Relaxed structures from a DFT study of the reaction SiCl2(g) + H* → SiHCl2* (insertion in a surface bond) at a surface Si atom on H-covered Si(001)-2×1, with one P atom just under the site

They can include metastable forms and reference structures, such as a clean host or a free molecule. Learned potentials proposed many of the starting structures, and made any amorphous part.

A slab (Cl2H48PSi112, net moment 1 μB), relaxed in r2SCAN+rVV10 with the first 64 atoms held:
163
Lattice="15.3748 0 0 0 15.3748 0 0 0 25" pbc="T T F"
H 1.922 0.789 6
H 5.766 0.789 6
H 9.609 0.789 6
H 13.453 0.789 6
H 1.922 3.055 6
H 5.766 3.055 6
H 9.609 3.055 6
H 13.453 3.055 6
H 1.922 4.633 6
H 5.766 4.633 6
H 9.609 4.633 6
H 13.453 4.633 6
H 1.922 6.899 6
H 5.766 6.899 6
H 9.609 6.899 6
H 13.453 6.899 6
H 1.922 8.476 6
H 5.766 8.476 6
H 9.609 8.476 6
H 13.453 8.476 6
H 1.922 10.742 6
H 5.766 10.742 6
H 9.609 10.742 6
H 13.453 10.742 6
H 1.922 12.32 6
H 5.766 12.32 6
H 9.609 12.32 6
H 13.453 12.32 6
H 1.922 14.586 6
H 5.766 14.586 6
H 9.609 14.586 6
H 13.453 14.586 6
Si 1.922 1.922 6.968
Si 5.766 1.922 6.968
Si 9.609 1.922 6.968
Si 13.453 1.922 6.968
Si 1.922 5.766 6.968
Si 5.766 5.766 6.968
Si 9.609 5.766 6.968
Si 13.453 5.766 6.968
Si 1.922 9.609 6.968
Si 5.766 9.609 6.968
Si 9.609 9.609 6.968
Si 13.453 9.609 6.968
Si 1.922 13.453 6.968
Si 5.766 13.453 6.968
Si 9.609 13.453 6.968
Si 13.453 13.453 6.968
Si 0 1.922 8.327
Si 3.844 1.922 8.327
Si 7.687 1.922 8.327
Si 11.531 1.922 8.327
Si 0 5.766 8.327
Si 3.844 5.766 8.327
Si 7.687 5.766 8.327
Si 11.531 5.766 8.327
Si 0 9.609 8.327
Si 3.844 9.609 8.327
Si 7.687 9.609 8.327
Si 11.531 9.609 8.327
Si 0 13.453 8.327
Si 3.844 13.453 8.327
Si 7.687 13.453 8.327
Si 11.531 13.453 8.327
Si 3.874 -0.001 9.683
Si 7.653 -0.001 9.682
Si 11.563 -0.001 9.682
Si 15.339 0 9.683
Si 3.878 3.846 9.684
Si 7.657 3.843 9.675
Si 11.562 3.846 9.683
Si 15.346 3.843 9.68
Si 3.88 7.685 9.69
Si 7.658 7.689 9.679
Si 11.56 7.685 9.687
Si 15.347 7.687 9.684
Si 3.876 11.532 9.683
Si 7.654 11.533 9.684
Si 11.561 11.533 9.682
Si 15.34 11.532 9.682
Si 1.926 3.838 10.956
Si 9.601 3.822 10.955
Si 1.927 7.687 10.963
Si 9.599 7.711 10.966
Si 1.921 11.533 10.954
Si 9.607 11.547 10.956
Si 1.919 15.372 10.954
Si 9.608 15.364 10.952
Si 13.45 -0.001 11.122
Si 5.779 3.833 11.118
Si 13.455 3.836 11.112
Si 5.781 7.703 11.128
Si 13.454 7.69 11.118
Si 5.764 11.539 11.122
Si 13.45 11.539 11.118
Si 5.763 15.365 11.119
Si 9.642 5.763 12.23
Si 1.918 1.917 12.269
Si 9.608 1.904 12.253
Si 1.945 5.758 12.27
Si 1.915 9.614 12.272
Si 9.608 9.633 12.262
Si 1.919 13.452 12.271
Si 9.607 13.458 12.271
Si 5.757 1.912 12.514
Si 13.447 1.921 12.522
Si 5.785 5.764 12.498
Si 13.467 5.757 12.494
Si 5.761 9.624 12.529
Si 13.447 9.617 12.512
Si 5.768 13.452 12.53
Si 13.446 13.457 12.523
Si 7.792 1.908 13.729
P 7.847 5.755 13.67
Si 11.442 5.755 13.744
Si 11.417 9.631 13.747
Si 0.105 1.919 13.761
Si 3.73 1.915 13.76
Si 11.408 1.915 13.751
Si 3.763 5.747 13.787
Si 0.116 5.756 13.752
Si 0.096 9.617 13.756
Si 3.729 9.629 13.765
Si 7.795 9.657 13.751
Si 3.731 13.45 13.764
Si 0.103 13.455 13.76
Si 7.801 13.461 13.765
Si 11.417 13.46 13.762
Si 8.449 7.689 14.809
Si 8.412 3.844 14.869
Si 10.802 3.842 14.94
Si 3.11 7.689 14.941
Si 10.838 7.688 14.918
Si 0.714 -0.001 14.982
Si 8.406 0.012 14.973
Si 10.806 0.005 14.975
Si 0.718 3.84 14.98
Si 3.127 3.826 14.996
Si 0.686 7.688 14.964
Si 0.705 11.534 14.982
Si 3.112 11.539 14.996
Si 10.818 11.54 14.975
Si 8.42 11.55 14.99
Si 3.123 15.371 14.983
Si 5.786 7.613 15.995
H 7.785 4.05 16.203
H 7.933 7.46 16.216
H 11.29 7.662 16.341
H 0.179 0.001 16.375
H 3.659 0.002 16.376
H 7.855 0.024 16.36
H 11.351 0.017 16.364
H 0.181 3.848 16.373
H 3.652 3.812 16.39
H 11.28 3.866 16.353
H 0.172 7.678 16.366
H 3.531 7.694 16.392
H 0.164 11.53 16.373
H 3.641 11.543 16.39
H 11.369 11.529 16.362
H 7.884 11.555 16.379
Cl 5.884 9.321 17.214
Cl 5.759 6.041 17.394

A slab (Cl2H48PSi112, net moment 1 μB), relaxed in r2SCAN+rVV10 with the first 64 atoms held:
163
Lattice="15.3748 0 0 0 15.3748 0 0 0 25" pbc="T T F"
H 1.922 0.789 6
H 5.766 0.789 6
H 9.609 0.789 6
H 13.453 0.789 6
H 1.922 3.055 6
H 5.766 3.055 6
H 9.609 3.055 6
H 13.453 3.055 6
H 1.922 4.633 6
H 5.766 4.633 6
H 9.609 4.633 6
H 13.453 4.633 6
H 1.922 6.899 6
H 5.766 6.899 6
H 9.609 6.899 6
H 13.453 6.899 6
H 1.922 8.476 6
H 5.766 8.476 6
H 9.609 8.476 6
H 13.453 8.476 6
H 1.922 10.742 6
H 5.766 10.742 6
H 9.609 10.742 6
H 13.453 10.742 6
H 1.922 12.32 6
H 5.766 12.32 6
H 9.609 12.32 6
H 13.453 12.32 6
H 1.922 14.586 6
H 5.766 14.586 6
H 9.609 14.586 6
H 13.453 14.586 6
Si 1.922 1.922 6.968
Si 5.766 1.922 6.968
Si 9.609 1.922 6.968
Si 13.453 1.922 6.968
Si 1.922 5.766 6.968
Si 5.766 5.766 6.968
Si 9.609 5.766 6.968
Si 13.453 5.766 6.968
Si 1.922 9.609 6.968
Si 5.766 9.609 6.968
Si 9.609 9.609 6.968
Si 13.453 9.609 6.968
Si 1.922 13.453 6.968
Si 5.766 13.453 6.968
Si 9.609 13.453 6.968
Si 13.453 13.453 6.968
Si 0 1.922 8.327
Si 3.844 1.922 8.327
Si 7.687 1.922 8.327
Si 11.531 1.922 8.327
Si 0 5.766 8.327
Si 3.844 5.766 8.327
Si 7.687 5.766 8.327
Si 11.531 5.766 8.327
Si 0 9.609 8.327
Si 3.844 9.609 8.327
Si 7.687 9.609 8.327
Si 11.531 9.609 8.327
Si 0 13.453 8.327
Si 3.844 13.453 8.327
Si 7.687 13.453 8.327
Si 11.531 13.453 8.327
Si 3.868 0 9.679
Si 7.653 -0.001 9.68
Si 11.564 0 9.682
Si 15.337 0.001 9.684
Si 3.876 3.846 9.682
Si 7.659 3.842 9.672
Si 11.57 3.845 9.681
Si 15.347 3.845 9.684
Si 3.875 7.685 9.683
Si 7.658 7.69 9.674
Si 11.568 7.686 9.683
Si 15.348 7.687 9.685
Si 3.871 11.531 9.683
Si 7.655 11.532 9.684
Si 11.558 11.53 9.689
Si 15.336 11.53 9.687
Si 9.607 3.816 10.945
Si 9.605 7.709 10.948
Si 9.609 15.369 10.948
Si 1.917 -0.001 10.955
Si 1.928 3.843 10.96
Si 1.928 7.69 10.963
Si 1.918 11.531 10.958
Si 9.602 11.535 10.967
Si 13.449 0.002 11.126
Si 5.778 3.825 11.111
Si 13.458 3.84 11.122
Si 5.777 7.706 11.113
Si 13.457 7.691 11.122
Si 5.763 11.537 11.117
Si 13.446 11.529 11.131
Si 5.757 15.37 11.108
Si 9.655 5.762 12.198
Si 1.918 1.92 12.27
Si 9.606 1.907 12.253
Si 1.959 5.766 12.273
Si 1.921 9.612 12.277
Si 9.601 9.614 12.269
Si 1.916 13.453 12.271
Si 9.612 13.458 12.26
Si 5.752 1.909 12.509
Si 13.447 1.925 12.529
Si 5.784 5.765 12.477
Si 13.472 5.765 12.509
Si 5.745 9.62 12.516
Si 13.446 9.603 12.532
Si 5.749 13.458 12.511
Si 13.447 13.457 12.525
P 7.855 5.77 13.611
Si 7.785 1.918 13.725
Si 11.429 5.767 13.742
Si 7.769 9.587 13.743
Si 7.783 13.503 13.73
Si 0.109 1.923 13.767
Si 3.732 1.915 13.759
Si 11.403 1.919 13.755
Si 0.133 5.766 13.763
Si 3.776 5.768 13.792
Si 0.108 9.607 13.769
Si 3.73 9.617 13.776
Si 11.405 9.598 13.767
Si 0.103 13.454 13.764
Si 3.727 13.453 13.764
Si 11.415 13.464 13.761
Si 8.388 3.881 14.834
Si 8.444 11.547 14.841
Si 10.781 3.855 14.93
Si 8.393 7.636 14.883
Si 0.716 0 14.984
Si 8.403 0.024 14.974
Si 10.802 0.006 14.976
Si 0.734 3.844 14.982
Si 3.144 3.836 14.985
Si 0.732 7.686 14.985
Si 3.143 7.694 14.997
Si 10.786 7.665 14.954
Si 0.713 11.534 14.983
Si 3.12 11.538 14.993
Si 10.826 11.535 14.962
Si 3.124 15.373 14.984
H 7.741 4.111 16.157
H 7.715 7.307 16.165
H 11.243 3.881 16.349
H 7.867 11.615 16.27
H 0.181 0.002 16.378
H 3.663 0.003 16.375
H 7.84 0.017 16.355
H 11.341 0.013 16.368
H 3.677 3.826 16.379
H 0.205 3.852 16.378
H 11.265 7.632 16.366
H 0.198 7.675 16.379
H 3.668 7.693 16.393
H 0.175 11.534 16.376
H 3.646 11.547 16.388
H 11.295 11.531 16.379
Cl 6.121 9.722 17.316
Si 8.218 10.032 17.268
Cl 8.516 11.287 18.927

A slab (Cl2H48PSi112, net moment 1 μB), relaxed in r2SCAN+rVV10 with the first 64 atoms held:
163
Lattice="15.3748 0 0 0 15.3748 0 0 0 25" pbc="T T F"
H 1.922 0.789 6
H 5.766 0.789 6
H 9.609 0.789 6
H 13.453 0.789 6
H 1.922 3.055 6
H 5.766 3.055 6
H 9.609 3.055 6
H 13.453 3.055 6
H 1.922 4.633 6
H 5.766 4.633 6
H 9.609 4.633 6
H 13.453 4.633 6
H 1.922 6.899 6
H 5.766 6.899 6
H 9.609 6.899 6
H 13.453 6.899 6
H 1.922 8.476 6
H 5.766 8.476 6
H 9.609 8.476 6
H 13.453 8.476 6
H 1.922 10.742 6
H 5.766 10.742 6
H 9.609 10.742 6
H 13.453 10.742 6
H 1.922 12.32 6
H 5.766 12.32 6
H 9.609 12.32 6
H 13.453 12.32 6
H 1.922 14.586 6
H 5.766 14.586 6
H 9.609 14.586 6
H 13.453 14.586 6
Si 1.922 1.922 6.968
Si 5.766 1.922 6.968
Si 9.609 1.922 6.968
Si 13.453 1.922 6.968
Si 1.922 5.766 6.968
Si 5.766 5.766 6.968
Si 9.609 5.766 6.968
Si 13.453 5.766 6.968
Si 1.922 9.609 6.968
Si 5.766 9.609 6.968
Si 9.609 9.609 6.968
Si 13.453 9.609 6.968
Si 1.922 13.453 6.968
Si 5.766 13.453 6.968
Si 9.609 13.453 6.968
Si 13.453 13.453 6.968
Si 0 1.922 8.327
Si 3.844 1.922 8.327
Si 7.687 1.922 8.327
Si 11.531 1.922 8.327
Si 0 5.766 8.327
Si 3.844 5.766 8.327
Si 7.687 5.766 8.327
Si 11.531 5.766 8.327
Si 0 9.609 8.327
Si 3.844 9.609 8.327
Si 7.687 9.609 8.327
Si 11.531 9.609 8.327
Si 0 13.453 8.327
Si 3.844 13.453 8.327
Si 7.687 13.453 8.327
Si 11.531 13.453 8.327
Si 3.867 -0.001 9.677
Si 7.651 0 9.678
Si 11.57 0.004 9.678
Si 15.339 0.003 9.685
Si 3.858 3.84 9.669
Si 7.653 3.841 9.673
Si 11.565 3.846 9.681
Si 15.337 3.846 9.686
Si 3.884 7.687 9.691
Si 7.654 7.694 9.681
Si 11.559 7.688 9.693
Si 15.345 7.688 9.687
Si 3.892 11.525 9.696
Si 7.663 11.528 9.694
Si 11.56 11.528 9.694
Si 15.349 11.533 9.684
Si 9.613 0.01 10.937
Si 9.606 3.851 10.947
Si 1.917 3.843 10.959
Si 1.929 7.686 10.962
Si 9.596 7.712 10.968
Si 1.931 11.528 10.96
Si 9.608 11.52 10.987
Si 1.918 15.372 10.958
Si 13.452 0.017 11.13
Si 5.749 3.807 11.084
Si 13.448 3.855 11.128
Si 5.781 7.681 11.137
Si 13.453 7.7 11.129
Si 13.46 11.544 11.124
Si 5.754 15.358 11.107
Si 5.787 11.503 11.154
Si 1.911 1.92 12.272
Si 9.598 1.929 12.256
Si 1.944 5.763 12.277
Si 9.56 5.778 12.256
Si 1.939 9.608 12.278
Si 9.608 9.603 12.338
Si 1.926 13.45 12.275
Si 9.621 13.476 12.256
Si 5.741 1.902 12.499
Si 13.44 1.942 12.538
Si 5.803 5.709 12.467
Si 13.438 5.778 12.53
Si 13.472 9.628 12.527
Si 5.763 13.451 12.519
Si 13.459 13.469 12.526
Si 5.801 9.577 12.589
P 7.773 5.829 13.65
Si 7.766 1.95 13.726
Si 7.802 13.526 13.73
Si 0.104 1.926 13.772
Si 3.726 1.916 13.758
Si 11.394 1.962 13.767
Si 0.114 5.767 13.766
Si 3.78 5.756 13.766
Si 11.376 5.812 13.759
Si 0.127 9.609 13.772
Si 3.745 9.603 13.783
Si 11.457 9.65 13.786
Si 0.114 13.453 13.769
Si 3.738 13.45 13.77
Si 11.426 13.496 13.757
Si 7.827 9.626 13.889
Si 8.315 3.949 14.82
Si 0.717 0.001 14.988
Si 3.126 -0.001 14.986
Si 10.802 0.039 14.984
Si 8.395 0.056 14.977
Si 0.728 3.847 14.987
Si 3.138 3.84 14.981
Si 10.725 3.898 14.953
Si 0.736 7.682 14.988
Si 3.148 7.674 14.991
Si 0.727 11.532 14.991
Si 3.136 11.53 14.997
Si 8.417 11.639 14.965
Si 10.827 11.588 14.989
Si 10.953 7.735 15.057
Si 8.664 8.162 15.579
H 7.709 4.088 16.176
H 7.863 7.067 16.19
H 11.727 7.685 16.331
H 3.664 0.008 16.378
H 7.844 0.031 16.363
H 11.336 0.034 16.378
H 0.199 3.85 16.382
H 3.673 3.83 16.374
H 11.165 3.898 16.378
H 0.203 7.68 16.382
H 3.679 7.672 16.385
H 0.188 11.531 16.383
H 3.672 11.538 16.389
H 11.364 11.604 16.382
H 7.879 11.714 16.355
H 0.183 15.373 16.382
Si 8.838 9.433 17.603
Cl 6.884 9.663 18.285
Cl 9.782 8.18 18.966
